Relaxed point defects in GaAlSb2 (P-4m2)

Each is one defect in a periodic cell, named by the atoms that it adds and removes. Nearby atoms may have rearranged, and its site needn't be the most stable one. Unless it was free, the lattice is the bulk crystal's, which may come from another functional.

One Al vacancy (Al15Ga16Sb32), relaxed in r2SCAN:
63
Lattice="-8.7075 -8.7075 0 8.7075 -8.7075 0 0 26.1226 12.3075" pbc="T T T"
Ga -0.002 -8.714 0.007
Ga 4.356 -8.714 0.007
Ga -0.002 -4.347 0.007
Ga 4.356 -4.347 0.007
Ga 0.013 -13.138 0.06
Ga -4.366 -8.63 0.06
Ga -4.366 -4.431 0.06
Ga 0.013 0.077 0.06
Sb 0.009 -10.903 1.533
Sb -0.03 -6.531 1.537
Sb 4.384 -6.531 1.537
Sb -4.363 -2.195 1.533
Sb 0.009 -2.159 1.533
Sb 4.345 -2.159 1.533
Sb -4.602 -6.531 1.682
Sb 0.249 2.177 1.682
Al -2.275 -6.531 3.047
Al -2.078 2.177 3.047
Al 2.177 -6.531 3.077
Al -6.531 -2.275 3.107
Al -2.177 -2.177 3.077
Al 6.531 -2.177 3.077
Al 2.177 -2.078 3.107
Sb 2.177 0.249 4.471
Sb 2.177 4.105 4.471
Sb -2.195 -4.363 4.62
Sb 2.177 -4.324 4.617
Sb -6.531 -0.03 4.617
Sb -2.159 0.009 4.62
Sb 6.512 0.009 4.62
Sb -2.159 4.345 4.62
Ga -0.007 -4.352 6.147
Ga -4.347 -0.002 6.147
Ga 0.077 0.013 6.094
Ga 4.277 0.013 6.094
Ga 0.077 4.341 6.094
Ga 4.277 4.341 6.094
Ga -4.347 4.356 6.147
Ga -0.007 8.705 6.147
Sb -0.003 2.177 7.669
Sb -4.359 6.545 7.669
Sb 0.006 6.516 7.669
Sb 4.348 6.516 7.669
Sb -4.351 10.884 7.669
Sb 0.001 10.884 7.685
Sb 4.353 10.884 7.685
Sb 0.006 15.253 7.669
Al -2.177 6.531 9.231
Al 2.177 6.538 9.227
Al -6.531 10.884 9.217
Al -2.184 10.884 9.235
Al 2.177 10.884 9.245
Al 6.538 10.884 9.235
Al -2.177 15.238 9.231
Al 2.177 15.231 9.227
Sb -2.162 8.713 10.792
Sb 2.177 8.705 10.792
Sb -6.531 13.06 10.777
Sb -2.162 13.056 10.792
Sb 2.177 13.064 10.792
Sb 6.516 13.056 10.792
Sb -2.192 17.421 10.792
Sb 2.177 17.416 10.777
